Relaxed structures from a DFT study of Si(OEt)4 adsorbed on hydroxylated α-Al2O3(0001), with 15.3 bridging OH per nm²

They can include metastable forms and reference structures, such as a clean host or a free molecule. Learned potentials proposed many of the starting structures, and made any amorphous part.

A slab (Al49C8H41O88Si), relaxed in r2SCAN+rVV10 with the first 35 atoms held:
187
Lattice="12.5758 0 0 -6.2879 10.891 0 0 0 31" pbc="T T F"
Al 0.001 0 5
Al 8.085 1.556 5
Al 3.594 3.112 5
Al -0.897 4.668 5
Al 7.187 6.224 5
Al 2.696 7.78 5
Al -1.796 9.335 5
O 11.002 0.59 5.137
O 1.299 1.069 5.137
O 3.871 1.453 5.137
O 6.511 2.146 5.137
O 9.383 2.625 5.137
O -0.621 3.009 5.137
O 2.019 3.702 5.137
O 4.892 4.181 5.137
O 7.464 4.565 5.137
O -2.472 5.258 5.137
O 0.401 5.737 5.137
O 2.972 6.121 5.137
O 5.612 6.814 5.137
O -4.091 7.293 5.137
O -1.519 7.677 5.137
O 1.121 8.369 5.137
O 3.994 8.848 5.137
O 6.565 9.233 5.137
O -3.37 9.925 5.137
O -0.498 10.404 5.137
O 2.074 10.789 5.137
Al 5.391 1.038 6.002
Al 0.899 2.594 6.002
Al 8.984 4.149 6.002
Al 4.492 5.705 6.002
Al 0.001 7.261 6.002
Al -4.49 8.817 6.002
Al 3.594 10.373 6.002
Al 2.696 0.52 6.281
Al 10.78 2.075 6.281
Al 6.288 3.631 6.28
Al 1.798 5.187 6.282
Al -2.694 6.742 6.281
Al 5.39 8.299 6.281
Al 0.899 9.854 6.28
O 4.274 0.065 7.28
O 6.789 0.557 7.274
O 9.598 0.933 7.278
O -0.217 1.621 7.283
O 2.296 2.115 7.279
O 5.104 2.489 7.276
O 7.87 3.179 7.276
O 10.383 3.672 7.278
O 0.615 4.045 7.281
O 3.376 4.733 7.282
O 5.891 5.227 7.279
O 8.701 5.602 7.28
O -1.114 6.288 7.283
O 1.399 6.782 7.28
O 4.208 7.156 7.279
O 6.971 7.845 7.281
O -3.091 8.339 7.279
O -0.283 8.71 7.279
O 2.479 9.4 7.28
O 4.992 9.895 7.28
O -4.775 10.268 7.28
Al 8.085 1.556 8.145
Al 0.001 -0.001 8.152
Al 3.594 3.11 8.153
Al -0.896 4.666 8.153
Al 7.188 6.223 8.151
Al 2.696 7.778 8.151
Al -1.793 9.335 8.15
Al 5.388 1.038 8.609
Al 0.896 2.595 8.614
Al 8.981 4.149 8.61
Al 4.489 5.705 8.611
Al -0.001 7.261 8.613
Al -4.493 8.818 8.611
Al 3.589 10.374 8.611
O 6.699 2.039 9.445
O 8.36 0.119 9.46
O 11.181 0.476 9.477
O 1.111 0.965 9.468
O 3.868 1.675 9.461
O 9.198 2.521 9.461
O -0.623 3.231 9.468
O 2.204 3.588 9.474
O 4.703 4.073 9.463
O 7.463 4.791 9.464
O -2.289 5.143 9.474
O 0.215 5.631 9.47
O 2.972 6.345 9.466
O 5.797 6.704 9.467
O 8.299 7.19 9.468
O -1.52 7.898 9.468
O 1.303 8.257 9.473
O 3.808 8.744 9.466
O 6.565 9.457 9.465
O -3.188 9.811 9.47
O -0.687 10.296 9.461
Al 2.698 0.519 10.382
Al 10.773 2.071 10.393
Al 6.29 3.627 10.379
Al 1.801 5.184 10.387
Al -2.693 6.739 10.385
Al 5.391 8.297 10.383
Al 0.896 9.857 10.398
Al 12.555 0.022 10.723
Al 8.055 1.569 10.707
Al 3.584 3.131 10.732
Al -0.918 4.684 10.725
Al 7.164 6.241 10.723
Al 2.673 7.804 10.721
Al -1.818 9.352 10.72
O 6.916 0.449 11.573
H 4.844 0.593 11.603
O 9.589 1.115 11.583
O -0.421 1.542 11.632
O 2.454 1.998 11.614
H 0.331 2.159 11.649
O 5.13 2.66 11.554
O 7.66 3.095 11.613
O -2.041 3.553 11.62
H 8.417 3.704 11.639
O 0.625 4.211 11.574
O 3.175 4.655 11.632
O 6.02 5.117 11.586
H 3.936 5.262 11.645
O 8.705 5.772 11.575
O -1.318 6.207 11.633
O 1.554 6.667 11.616
O 4.214 7.33 11.573
O 6.767 7.763 11.633
O -2.938 8.22 11.62
H 7.522 8.376 11.649
O -0.283 8.883 11.585
O 2.271 9.322 11.626
O 5.154 9.774 11.619
O -4.764 10.437 11.571
O -2.21 10.882 11.624
H -0.565 6.822 11.657
H 3.004 9.96 11.657
H 2.857 1.704 12.434
H -1.64 3.226 12.43
H 1.969 6.37 12.429
H -2.507 7.927 12.428
H 5.586 9.469 12.421
H 7.23 0.265 12.469
H 9.651 1.46 12.477
H 5.43 2.748 12.462
H 0.785 4.483 12.477
H 6.309 4.826 12.453
H 8.854 6.096 12.463
H 4.374 7.621 12.471
H -0.126 9.209 12.472
H -4.608 10.716 12.473
H 7.857 4.506 13.74
H 4.076 10.725 13.767
H 4.565 1.033 13.94
H 3.646 3.397 13.873
H -2.283 4.834 13.859
H 2.071 9.318 14.129
O 7.741 0.351 14.253
O 6.037 2.388 14.442
C 4.773 1.761 14.732
O 8.616 2.855 14.697
C 8.377 4.267 14.671
C 3.699 2.822 14.801
C -2.886 5.009 14.751
H -3.074 6.085 14.823
C 2.257 10.171 14.784
C 3.728 10.524 14.781
Si 7.444 1.768 14.991
H 2.724 2.357 14.97
H 4.305 9.687 15.184
H 10.213 0.509 15.405
H 7.725 4.551 15.506
H 3.893 3.513 15.624
H -2.323 4.706 15.635
H 4.844 1.218 15.681
H 1.907 9.943 15.794
O 7.369 1.41 16.582
H 6.031 3.745 17.034
H 8.41 3.01 17.379
C 7.571 2.351 17.631
C 6.319 3.159 17.909
H 5.489 2.499 18.166
H 7.858 1.777 18.516
H 6.486 3.845 18.741

A slab (Al49C8H41O88Si), relaxed in r2SCAN+rVV10 with the first 35 atoms held:
187
Lattice="12.5758 0 0 -6.2879 10.891 0 0 0 31" pbc="T T F"
Al 0.001 0 5
Al 8.085 1.556 5
Al 3.594 3.112 5
Al -0.897 4.668 5
Al 7.187 6.224 5
Al 2.696 7.78 5
Al -1.796 9.335 5
O 11.002 0.59 5.137
O 1.299 1.069 5.137
O 3.871 1.453 5.137
O 6.511 2.146 5.137
O 9.383 2.625 5.137
O -0.621 3.009 5.137
O 2.019 3.702 5.137
O 4.892 4.181 5.137
O 7.464 4.565 5.137
O -2.472 5.258 5.137
O 0.401 5.737 5.137
O 2.972 6.121 5.137
O 5.612 6.814 5.137
O -4.091 7.293 5.137
O -1.519 7.677 5.137
O 1.121 8.369 5.137
O 3.994 8.848 5.137
O 6.565 9.233 5.137
O -3.37 9.925 5.137
O -0.498 10.404 5.137
O 2.074 10.789 5.137
Al 5.391 1.038 6.002
Al 0.899 2.594 6.002
Al 8.984 4.149 6.002
Al 4.492 5.705 6.002
Al 0.001 7.261 6.002
Al -4.49 8.817 6.002
Al 3.594 10.373 6.002
Al 2.695 0.519 6.281
Al 10.78 2.074 6.281
Al 6.289 3.631 6.281
Al 1.797 5.187 6.281
Al -2.694 6.743 6.281
Al 5.39 8.299 6.281
Al 0.899 9.854 6.28
O 4.275 0.066 7.282
O 6.788 0.56 7.278
O 9.598 0.933 7.278
O -0.216 1.621 7.282
O 2.297 2.114 7.279
O 5.106 2.489 7.28
O 7.868 3.177 7.28
O 10.382 3.671 7.278
O 0.615 4.044 7.279
O 3.377 4.731 7.28
O 5.891 5.226 7.279
O 8.7 5.6 7.279
O -1.115 6.289 7.281
O 1.399 6.782 7.278
O 4.209 7.155 7.276
O 6.97 7.845 7.281
O -3.092 8.338 7.278
O -0.284 8.712 7.279
O 2.477 9.4 7.278
O 4.992 9.895 7.277
O -4.775 10.268 7.28
Al 8.086 1.554 8.149
Al 2.698 7.779 8.147
Al -1.796 9.334 8.15
Al 3.594 3.11 8.152
Al -0.897 4.666 8.151
Al 7.187 6.222 8.15
Al 6.288 10.889 8.155
Al 5.387 1.038 8.612
Al 0.895 2.591 8.613
Al 8.981 4.15 8.611
Al 4.49 5.705 8.61
Al -0.002 7.261 8.61
Al -4.497 8.819 8.613
Al 3.591 10.373 8.612
O 8.357 0.12 9.46
O 11.186 0.478 9.468
O 1.111 0.963 9.47
O 3.869 1.677 9.466
O 6.693 2.034 9.47
O 9.195 2.521 9.463
O -0.622 3.232 9.466
O 2.202 3.588 9.47
O 4.705 4.076 9.468
O 7.463 4.788 9.464
O -2.288 5.145 9.469
O 0.212 5.631 9.465
O 2.97 6.341 9.458
O 5.794 6.699 9.471
O 8.301 7.187 9.463
O -1.518 7.9 9.466
O 1.301 8.255 9.469
O 3.805 8.74 9.456
O 6.56 9.454 9.466
O -3.186 9.813 9.468
O -0.683 10.301 9.468
Al 2.695 0.518 10.389
Al 10.779 2.071 10.386
Al 6.29 3.63 10.387
Al 1.796 5.184 10.38
Al -2.693 6.741 10.385
Al 5.384 8.294 10.399
Al 0.902 9.851 10.389
Al 12.553 0.011 10.731
Al 8.06 1.574 10.718
Al 3.572 3.133 10.724
Al -0.92 4.685 10.723
Al 7.167 6.245 10.719
Al 2.68 7.794 10.711
Al -1.819 9.357 10.719
O 6.95 0.439 11.624
O 9.602 1.101 11.558
O -0.422 1.54 11.632
O 2.447 2.002 11.613
O 5.114 2.657 11.571
O 7.665 3.096 11.631
O -2.047 3.555 11.61
H 8.421 3.709 11.646
O 0.621 4.213 11.573
O 3.174 4.659 11.627
O 6.046 5.112 11.616
H 3.923 5.28 11.636
O 8.708 5.768 11.569
O -1.317 6.211 11.63
O 1.551 6.664 11.601
H -0.564 6.827 11.641
O 4.206 7.337 11.583
O 6.771 7.767 11.617
O -2.941 8.223 11.611
H 7.513 8.394 11.64
O -0.283 8.887 11.587
O 2.277 9.317 11.617
O 5.129 9.78 11.601
O -4.765 10.432 11.566
O -2.218 10.877 11.63
H 4.821 0.604 11.651
H 0.333 2.153 11.653
H 3.033 9.928 11.653
H 7.376 0.161 12.44
H 2.84 1.712 12.44
H -1.661 3.264 12.44
H 6.452 4.81 12.432
H 1.964 6.36 12.413
H -2.536 7.938 12.433
H 9.734 1.362 12.468
H 5.28 2.917 12.477
H 0.781 4.495 12.474
H 8.876 6.036 12.472
H 4.306 7.684 12.479
H -0.163 9.245 12.468
H 5.388 9.481 12.478
H -4.596 10.66 12.48
H 1.61 8.293 13.62
H 11.163 0.526 13.693
H 6.241 7.062 13.777
H 4.197 5.634 13.919
H -0.127 6.55 13.992
H 9.31 2.184 14.232
O 4.706 8.282 14.277
H 1.451 5.947 14.541
C 5.555 7.16 14.619
C 1.239 8.087 14.629
C 10.711 0.589 14.688
C 0.669 6.69 14.728
H 10.896 2.728 14.814
C 4.755 5.892 14.823
O 3.385 10.497 14.8
C 10.123 1.963 14.93
H 0.465 8.83 14.86
H 5.434 5.064 15.049
H 11.496 0.387 15.428
Si 3.698 9 15.352
H 6.117 7.418 15.52
O 2.29 8.238 15.591
H 4.056 5.991 15.656
H 0.27 6.506 15.727
H 9.717 2.038 15.94
O 4.49 8.977 16.772
H 2.631 10.841 17.537
C 3.873 9.151 18.047
H 10.525 0.383 18.147
H 3.035 8.454 18.142
C 3.405 10.576 18.259
H 4.626 8.88 18.791
H 2.991 10.692 19.263

A slab (Al49C8H41O88Si), relaxed in r2SCAN+rVV10 with the first 35 atoms held:
187
Lattice="12.5758 0 0 -6.2879 10.891 0 0 0 31" pbc="T T F"
Al 0.001 0 5
Al 8.085 1.556 5
Al 3.594 3.112 5
Al -0.897 4.668 5
Al 7.187 6.224 5
Al 2.696 7.78 5
Al -1.796 9.335 5
O 11.002 0.59 5.137
O 1.299 1.069 5.137
O 3.871 1.453 5.137
O 6.511 2.146 5.137
O 9.383 2.625 5.137
O -0.621 3.009 5.137
O 2.019 3.702 5.137
O 4.892 4.181 5.137
O 7.464 4.565 5.137
O -2.472 5.258 5.137
O 0.401 5.737 5.137
O 2.972 6.121 5.137
O 5.612 6.814 5.137
O -4.091 7.293 5.137
O -1.519 7.677 5.137
O 1.121 8.369 5.137
O 3.994 8.848 5.137
O 6.565 9.233 5.137
O -3.37 9.925 5.137
O -0.498 10.404 5.137
O 2.074 10.789 5.137
Al 5.391 1.038 6.002
Al 0.899 2.594 6.002
Al 8.984 4.149 6.002
Al 4.492 5.705 6.002
Al 0.001 7.261 6.002
Al -4.49 8.817 6.002
Al 3.594 10.373 6.002
Al 2.695 0.519 6.28
Al 10.78 2.075 6.28
Al 6.289 3.631 6.281
Al 1.797 5.188 6.281
Al -2.693 6.742 6.281
Al 5.391 8.298 6.281
Al 0.899 9.854 6.281
O 4.273 0.068 7.283
O 6.787 0.56 7.278
O 9.598 0.933 7.278
O -0.217 1.621 7.277
O 2.297 2.116 7.279
O 5.104 2.488 7.282
O 7.869 3.176 7.281
O 10.384 3.67 7.279
O 0.614 4.044 7.28
O 3.377 4.734 7.281
O 5.892 5.225 7.278
O 8.702 5.599 7.28
O -1.115 6.29 7.28
O 1.4 6.784 7.277
O 4.21 7.156 7.279
O 6.972 7.842 7.281
O -3.092 8.339 7.278
O -0.284 8.714 7.278
O 2.48 9.4 7.281
O 4.992 9.893 7.276
O -4.776 10.267 7.279
Al 0 -0.001 8.145
Al 8.086 1.553 8.149
Al 3.591 3.114 8.151
Al -0.896 4.669 8.157
Al 7.191 6.218 8.151
Al 2.697 7.777 8.154
Al -1.795 9.334 8.151
Al 5.382 1.041 8.613
Al 0.896 2.596 8.609
Al 8.988 4.147 8.613
Al 4.492 5.707 8.61
Al -0.001 7.265 8.612
Al -4.493 8.811 8.61
Al 3.589 10.369 8.61
O 8.359 0.121 9.461
O 11.182 0.469 9.466
O 1.101 0.963 9.461
O 3.857 1.681 9.473
O 6.693 2.035 9.469
O 9.201 2.52 9.47
O -0.618 3.218 9.47
O 2.201 3.597 9.472
O 4.712 4.074 9.462
O 7.468 4.784 9.464
O -2.279 5.135 9.473
O 0.213 5.633 9.459
O 2.976 6.351 9.459
O 5.803 6.693 9.469
O 8.307 7.183 9.467
O -1.519 7.905 9.463
O 1.307 8.264 9.465
O 3.811 8.743 9.47
O 6.56 9.443 9.46
O -3.192 9.812 9.468
O -0.688 10.304 9.465
Al 2.676 0.517 10.382
Al 10.787 2.065 10.391
Al 6.293 3.629 10.388
Al 1.8 5.215 10.39
Al -2.676 6.735 10.385
Al 5.392 8.277 10.393
Al 0.896 9.855 10.383
Al 8.063 1.577 10.717
Al 3.58 3.142 10.717
Al -0.89 4.67 10.735
Al 7.181 6.237 10.723
Al 2.679 7.808 10.731
Al -1.825 9.367 10.723
Al 6.254 10.866 10.71
O 4.053 0.015 11.608
O 6.94 0.448 11.611
H 4.801 0.637 11.632
O 9.601 1.098 11.567
O -0.445 1.473 11.649
O 2.38 2.059 11.613
O 5.108 2.651 11.569
O 7.666 3.095 11.631
O -1.999 3.535 11.635
O 0.655 4.329 11.62
O 3.191 4.668 11.612
O 6.051 5.108 11.611
H 3.939 5.288 11.642
O 8.722 5.759 11.569
O -1.307 6.206 11.617
O 1.531 6.699 11.58
H -0.54 6.804 11.641
O 4.218 7.309 11.569
O 6.777 7.757 11.628
O -2.931 8.222 11.62
H 7.523 8.38 11.639
O -0.283 8.897 11.57
O 2.275 9.333 11.626
O 5.136 9.748 11.613
H 3.021 9.957 11.629
O -4.774 10.452 11.563
H 0.391 1.95 11.704
H 8.414 3.717 11.653
H 1.061 3.483 11.831
H 7.351 0.154 12.428
H 6.443 4.82 12.438
H 1.779 6.338 12.434
H -2.508 7.914 12.425
H 9.742 1.408 12.461
H 2.661 1.736 12.478
H 5.266 2.903 12.479
H -1.562 3.278 12.453
H 8.891 6.019 12.474
H 4.387 7.564 12.475
H -0.098 9.143 12.475
H 5.532 9.514 12.456
H -4.64 10.748 12.472
H 2.182 3.898 13.802
H 3.643 10.264 13.778
H 0.105 5.251 13.923
H -4.563 8.777 13.899
H -2.548 10.259 13.86
H 10.792 1.707 14.097
O 2.132 0.55 14.169
O 0.633 2.722 14.505
C -3.306 10.369 14.637
H 8.793 0.333 14.736
C 1.528 3.836 14.678
C 3.505 10.782 14.728
C 0.719 5.104 14.813
C -4.082 9.086 14.829
O 12.134 0.374 14.907
C 10.835 0.969 14.905
H 1.389 5.961 14.921
Si 0.935 1.226 15.051
H -3.401 8.29 15.143
H 3.564 10.056 15.54
H 2.147 3.67 15.568
H -4.849 9.196 15.6
H -2.834 10.688 15.57
H 0.075 5.065 15.694
H 10.674 1.51 15.846
O 1.482 1.193 16.587
H -0.415 3.061 17.196
H -0.222 0.589 17.591
C 0.639 1.253 17.734
C 0.182 2.668 18.022
H 1.042 3.326 18.162
H 1.223 0.862 18.57
H -0.426 2.695 18.928

A slab (Al49C8H41O88Si), relaxed in r2SCAN+rVV10 with the first 35 atoms held:
187
Lattice="12.5758 0 0 -6.2879 10.891 0 0 0 31" pbc="T T F"
Al 0.001 0 5
Al 8.085 1.556 5
Al 3.594 3.112 5
Al -0.897 4.668 5
Al 7.187 6.224 5
Al 2.696 7.78 5
Al -1.796 9.335 5
O 11.002 0.59 5.137
O 1.299 1.069 5.137
O 3.871 1.453 5.137
O 6.511 2.146 5.137
O 9.383 2.625 5.137
O -0.621 3.009 5.137
O 2.019 3.702 5.137
O 4.892 4.181 5.137
O 7.464 4.565 5.137
O -2.472 5.258 5.137
O 0.401 5.737 5.137
O 2.972 6.121 5.137
O 5.612 6.814 5.137
O -4.091 7.293 5.137
O -1.519 7.677 5.137
O 1.121 8.369 5.137
O 3.994 8.848 5.137
O 6.565 9.233 5.137
O -3.37 9.925 5.137
O -0.498 10.404 5.137
O 2.074 10.789 5.137
Al 5.391 1.038 6.002
Al 0.899 2.594 6.002
Al 8.984 4.149 6.002
Al 4.492 5.705 6.002
Al 0.001 7.261 6.002
Al -4.49 8.817 6.002
Al 3.594 10.373 6.002
Al 2.695 0.519 6.281
Al 10.78 2.075 6.28
Al 6.289 3.632 6.281
Al 1.797 5.188 6.281
Al -2.695 6.743 6.28
Al 5.391 8.298 6.282
Al 0.899 9.854 6.281
O 4.275 0.066 7.281
O 6.789 0.56 7.278
O 9.599 0.931 7.279
O -0.216 1.62 7.281
O 2.297 2.116 7.281
O 5.106 2.489 7.28
O 7.868 3.176 7.279
O 10.382 3.669 7.273
O 0.615 4.044 7.278
O 3.375 4.733 7.283
O 5.888 5.227 7.278
O 8.697 5.601 7.276
O -1.112 6.292 7.274
O 1.401 6.784 7.278
O 4.208 7.156 7.282
O 6.97 7.845 7.283
O -3.092 8.339 7.28
O -0.282 8.713 7.28
O 2.479 9.4 7.283
O 4.993 9.894 7.28
O -4.774 10.268 7.28
Al 8.087 1.555 8.149
Al -0.899 4.669 8.141
Al 3.593 3.112 8.152
Al 7.186 6.221 8.155
Al 2.696 7.777 8.154
Al -1.795 9.335 8.152
Al -6.285 10.889 8.153
Al 5.386 1.039 8.61
Al 0.894 2.594 8.612
Al 8.981 4.152 8.61
Al 4.488 5.708 8.615
Al -0.002 7.262 8.61
Al -4.493 8.815 8.614
Al 3.593 10.373 8.612
O -2.279 5.154 9.44
O 8.36 0.119 9.465
O 11.186 0.478 9.473
O 1.112 0.966 9.469
O 3.868 1.678 9.466
O 6.692 2.031 9.47
O 9.194 2.516 9.462
O -0.625 3.229 9.461
O 2.197 3.589 9.479
O 4.702 4.076 9.468
O 7.456 4.784 9.456
O 0.219 5.634 9.457
O 2.97 6.343 9.472
O 5.797 6.699 9.475
O 8.296 7.185 9.469
O -1.52 7.902 9.463
O 1.306 8.255 9.471
O 3.808 8.744 9.471
O 6.565 9.457 9.466
O -3.187 9.814 9.47
O -0.686 10.304 9.463
Al 2.697 0.517 10.387
Al 10.779 2.074 10.393
Al 6.289 3.63 10.38
Al 1.791 5.184 10.399
Al -2.693 6.742 10.388
Al 5.396 8.296 10.389
Al 0.899 9.851 10.377
Al 12.555 0.025 10.726
Al 8.06 1.573 10.719
Al 3.571 3.132 10.723
Al -0.918 4.685 10.695
Al 7.177 6.241 10.734
Al 2.675 7.798 10.728
Al -1.821 9.349 10.724
O 8.724 5.776 11.536
O 6.943 0.442 11.619
H 4.827 0.602 11.648
O 9.602 1.1 11.571
O -0.428 1.547 11.634
O 2.452 1.998 11.617
O 5.115 2.656 11.571
O 7.669 3.101 11.624
O 10.494 3.574 11.554
H 8.434 3.702 11.589
O 0.604 4.236 11.586
O 3.176 4.653 11.635
O 6.046 5.109 11.616
H 3.929 5.269 11.648
O -1.32 6.198 11.616
O 1.555 6.668 11.628
O 4.218 7.324 11.575
O 6.767 7.766 11.633
O -2.939 8.224 11.61
O -0.271 8.886 11.559
O 2.274 9.322 11.633
O 5.148 9.78 11.618
H 3.031 9.933 11.648
O -4.767 10.439 11.571
O -2.213 10.876 11.634
H 0.311 2.179 11.66
H -0.575 6.821 11.65
H 7.534 8.364 11.655
H 7.373 0.141 12.424
H 2.862 1.701 12.433
H 6.447 4.82 12.439
H 9.066 5.67 12.427
H 1.965 6.35 12.437
H -0.135 9.234 12.439
H 5.564 9.483 12.431
H 9.788 1.353 12.475
H 5.271 2.936 12.473
H -1.878 3.436 12.48
H 0.606 4.628 12.465
H 4.382 7.596 12.477
H -2.616 7.916 12.463
H -4.596 10.698 12.476
H 0.27 7.67 13.708
H 2.092 3.667 13.805
H -0.252 2.817 13.921
H 7.509 6.526 13.909
H 7.859 4.023 14.05
O 9.675 4.911 14.136
H -1.251 9.691 14.057
O -0.228 4.838 14.37
O -1.492 7.136 14.64
C -0.257 7.863 14.648
C 0.139 3.484 14.699
C 8.377 4.711 14.724
C 1.645 3.38 14.76
C -0.563 9.333 14.827
H 0.36 9.917 14.775
Si -1.606 5.538 14.895
C 7.628 6.019 14.87
H 1.933 2.348 14.979
H 6.633 5.831 15.281
H 2.046 4.021 15.547
H 0.384 7.507 15.463
H 8.156 6.689 15.552
H -0.315 3.206 15.656
H 8.498 4.221 15.694
H -1.028 9.516 15.798
O -1.858 5.221 16.479
H 0.788 5.654 16.981
H -1.292 7.028 17.313
C -1.275 5.957 17.549
C 0.138 5.496 17.844
H 0.151 4.433 18.089
H -1.915 5.803 18.421
H 0.55 6.051 18.69

A slab (Al49C8H41O88Si), relaxed in r2SCAN+rVV10 with the first 35 atoms held:
187
Lattice="12.5758 0 0 -6.2879 10.891 0 0 0 31" pbc="T T F"
Al 0.001 0 5
Al 8.085 1.556 5
Al 3.594 3.112 5
Al -0.897 4.668 5
Al 7.187 6.224 5
Al 2.696 7.78 5
Al -1.796 9.335 5
O 11.002 0.59 5.137
O 1.299 1.069 5.137
O 3.871 1.453 5.137
O 6.511 2.146 5.137
O 9.383 2.625 5.137
O -0.621 3.009 5.137
O 2.019 3.702 5.137
O 4.892 4.181 5.137
O 7.464 4.565 5.137
O -2.472 5.258 5.137
O 0.401 5.737 5.137
O 2.972 6.121 5.137
O 5.612 6.814 5.137
O -4.091 7.293 5.137
O -1.519 7.677 5.137
O 1.121 8.369 5.137
O 3.994 8.848 5.137
O 6.565 9.233 5.137
O -3.37 9.925 5.137
O -0.498 10.404 5.137
O 2.074 10.789 5.137
Al 5.391 1.038 6.002
Al 0.899 2.594 6.002
Al 8.984 4.149 6.002
Al 4.492 5.705 6.002
Al 0.001 7.261 6.002
Al -4.49 8.817 6.002
Al 3.594 10.373 6.002
Al 2.696 0.519 6.281
Al 10.78 2.075 6.28
Al 6.289 3.631 6.281
Al 1.797 5.187 6.281
Al -2.694 6.742 6.281
Al 5.39 8.298 6.281
Al 0.899 9.854 6.281
O 4.275 0.065 7.282
O 6.789 0.559 7.279
O 9.597 0.933 7.279
O -0.217 1.621 7.278
O 2.297 2.115 7.277
O 5.106 2.489 7.279
O 7.868 3.177 7.282
O 10.38 3.671 7.276
O 0.615 4.045 7.277
O 3.377 4.733 7.281
O 5.89 5.227 7.278
O 8.699 5.601 7.279
O -1.115 6.289 7.28
O 1.399 6.783 7.279
O 4.208 7.156 7.28
O 6.97 7.844 7.281
O -3.092 8.339 7.279
O -0.283 8.712 7.28
O 2.478 9.4 7.282
O 4.992 9.893 7.278
O -4.775 10.267 7.278
Al 0.001 0 8.148
Al 3.593 3.11 8.15
Al -0.897 4.665 8.149
Al 7.187 6.222 8.15
Al 8.087 1.554 8.151
Al 2.696 7.777 8.153
Al -1.795 9.334 8.152
Al 5.387 1.038 8.612
Al 0.894 2.594 8.612
Al 8.98 4.149 8.611
Al 4.487 5.705 8.611
Al -0.003 7.261 8.612
Al -4.493 8.818 8.61
Al 3.59 10.372 8.612
O 8.362 0.12 9.468
O 11.181 0.476 9.469
O 1.113 0.962 9.459
O 3.868 1.676 9.463
O 6.695 2.033 9.468
O 9.197 2.521 9.468
O -0.629 3.232 9.453
O 2.202 3.589 9.468
O 4.708 4.075 9.465
O 7.463 4.789 9.466
O -2.294 5.146 9.469
O 0.212 5.632 9.464
O 2.969 6.344 9.465
O 5.795 6.7 9.469
O 8.298 7.189 9.466
O -1.522 7.902 9.464
O 1.303 8.256 9.473
O 3.806 8.742 9.467
O 6.565 9.454 9.463
O -3.19 9.813 9.472
O -0.684 10.299 9.467
Al 2.693 0.518 10.389
Al 10.781 2.075 10.394
Al 6.291 3.629 10.386
Al 1.793 5.184 10.393
Al -2.695 6.742 10.386
Al 5.389 8.296 10.384
Al 0.899 9.852 10.39
Al 12.555 0.017 10.714
Al 8.063 1.575 10.721
Al 3.574 3.13 10.718
Al -0.926 4.681 10.716
Al 7.163 6.244 10.719
Al 2.673 7.799 10.727
Al -1.82 9.358 10.724
O 6.937 0.443 11.611
H 4.822 0.603 11.647
O 9.598 1.109 11.59
O -0.419 1.539 11.607
O 2.447 2.002 11.609
O 5.114 2.655 11.566
O 7.663 3.097 11.63
O -2.028 3.548 11.625
O 0.619 4.215 11.555
O 3.179 4.657 11.615
O 6.044 5.109 11.618
H 3.93 5.275 11.63
O 8.701 5.774 11.581
O -1.32 6.211 11.618
O 1.552 6.666 11.62
H -0.567 6.826 11.632
O 4.216 7.319 11.57
O 6.765 7.765 11.629
O -2.942 8.222 11.614
O -0.279 8.877 11.571
O 2.272 9.32 11.633
O 5.142 9.774 11.606
O -4.775 10.448 11.586
O -2.219 10.879 11.627
H 0.329 2.158 11.654
H 8.419 3.709 11.658
H 7.516 8.383 11.654
H 3.024 9.937 11.663
H 7.338 0.16 12.437
H 2.829 1.701 12.438
H 6.468 4.811 12.427
H 1.961 6.354 12.432
H -2.533 7.943 12.436
H 5.55 9.474 12.422
H 9.721 1.472 12.469
H 5.292 2.899 12.474
H -1.595 3.292 12.45
H 0.676 4.402 12.493
H 8.823 6.107 12.47
H 4.387 7.578 12.475
H -0.11 9.138 12.476
H -4.652 10.787 12.475
H 11.546 0.567 13.626
H 2.334 3.579 13.638
H -2.049 5.031 13.805
H 0.092 6.251 13.948
H 4.333 4.933 14.111
H 6.876 9.609 14.154
O -0.641 3.654 14.297
C 11.936 0.434 14.638
C 2.762 3.572 14.644
C -1.38 4.844 14.647
H 3.41 2.689 14.725
H 5.252 9.216 14.745
O 0.481 1.318 14.8
H 2.901 5.711 14.794
C 3.554 4.838 14.87
C -0.469 6.032 14.859
C 6.098 9.899 14.865
H -1.068 6.916 15.098
H 11.152 0.696 15.359
Si 0.273 2.825 15.374
H -1.97 4.637 15.543
O 1.738 3.466 15.638
H 0.226 5.859 15.682
H 4.012 4.839 15.861
H 6.498 9.77 15.872
O -0.534 2.887 16.784
H 1.187 0.879 17.518
H 12.123 0.535 18.094
C 0.049 2.632 18.062
C 0.421 1.174 18.237
H 0.929 3.27 18.191
H -0.697 2.929 18.802
H 0.811 1.004 19.243

The free adsorbate (C8H20O4Si), relaxed in r2SCAN+rVV10:
33
C8H20O4Si
Si 0.34 -0.054 -0.002
C -0.028 1.353 3.051
C 0.257 -0.092 2.7
O 0.989 -0.202 1.479
H -0.654 1.821 2.29
H 0.903 1.917 3.128
H -0.548 1.414 4.009
H -0.675 -0.662 2.619
H 0.872 -0.561 3.471
C -3.143 -1.777 -0.743
C -1.964 -0.902 -1.092
O -1.061 -0.878 0.014
H -3.85 -1.81 -1.574
H -2.815 -2.795 -0.527
H -3.659 -1.389 0.136
H -1.444 -1.29 -1.977
H -2.288 0.12 -1.316
C 0.286 3.776 -0.988
C 0.971 2.477 -0.639
O -0.021 1.468 -0.443
H -0.303 3.663 -1.898
H -0.383 4.085 -0.183
H 1.024 4.564 -1.147
H 1.649 2.166 -1.44
H 1.564 2.588 0.277
C 1.356 -3.008 -1.373
C 2.171 -1.817 -0.913
O 1.443 -0.598 -1.062
H 1.051 -2.881 -2.413
H 1.946 -3.923 -1.296
H 0.461 -3.123 -0.761
H 2.478 -1.936 0.131
H 3.075 -1.713 -1.518
